Relaxed structures from a DFT study of gaseous HfCpMe3; name: (cyclopentadienyl)trimethylhafnium

They can include metastable forms and fragments. An ion may have rearranged or come apart. Learned potentials proposed many of the starting structures.

The neutral form of HfCpMe3 (8 C, 14 H and 1 Hf atoms, singlet), relaxed in ωB97X-D3(BJ):
23
pbc="F F F"
Hf 0.079 0.292 0.279
C -0.573 -0.437 -2.038
C -1.515 -1.024 -1.155
C -0.827 -1.965 -0.348
C 0.538 -1.966 -0.733
C 0.694 -1.018 -1.776
H -0.779 0.337 -2.777
H -2.576 -0.783 -1.093
H -1.268 -2.569 0.446
H 1.328 -2.573 -0.293
H 1.628 -0.763 -2.277
C 1.601 -0.288 1.799
H 2.602 -0.481 1.372
H 1.709 0.557 2.507
H 1.323 -1.176 2.394
C -1.709 0.905 1.458
H -1.376 1.633 2.225
H -2.205 0.076 1.993
H -2.481 1.41 0.85
C 0.846 2.187 -0.606
H 1.072 2.882 0.226
H 0.112 2.694 -1.259
H 1.776 2.069 -1.192

The cation of HfCpMe3 (8 C, 14 H and 1 Hf atoms, charge +1, doublet), relaxed in ωB97X-D3(BJ):
23
pbc="F F F"
Hf 0.054 0.259 0.248
C -0.644 -0.435 -2.025
C -1.523 -1.085 -1.12
C -0.758 -2.001 -0.345
C 0.592 -1.909 -0.761
C 0.663 -0.931 -1.795
H -0.918 0.324 -2.759
H -2.604 -0.937 -1.058
H -1.141 -2.663 0.434
H 1.426 -2.488 -0.365
H 1.564 -0.624 -2.328
C 1.511 -0.316 1.763
H 2.525 -0.395 1.33
H 1.549 0.524 2.488
H 1.322 -1.243 2.328
C -1.869 1.117 1.633
H -1.433 1.801 2.37
H -2.119 0.091 1.943
H -2.349 1.537 0.737
C 0.894 2.085 -0.596
H 0.926 2.831 0.225
H 0.39 2.55 -1.458
H 1.945 1.906 -0.888

The anion of HfCpMe3 (8 C, 14 H and 1 Hf atoms, charge -1, doublet), relaxed in ωB97X-D3(BJ):
23
pbc="F F F"
Hf 0.08 0.301 -0.022
C 0.467 -1.872 -1.146
C -0.679 -1.225 -1.725
C -1.707 -1.264 -0.722
C -1.199 -1.932 0.428
C 0.132 -2.304 0.168
H 1.439 -1.999 -1.625
H -0.797 -0.922 -2.766
H -2.708 -0.839 -0.815
H -1.731 -2.074 1.369
H 0.813 -2.781 0.874
C 2.261 0.15 0.714
H 2.944 0.28 -0.155
H 2.468 1.001 1.394
H 2.573 -0.773 1.236
C -1.468 1.193 1.438
H -0.968 1.961 2.063
H -1.997 0.504 2.122
H -2.246 1.733 0.853
C 0.519 2.426 -0.821
H 0.862 3.089 0.002
H -0.373 2.908 -1.269
H 1.315 2.44 -1.594
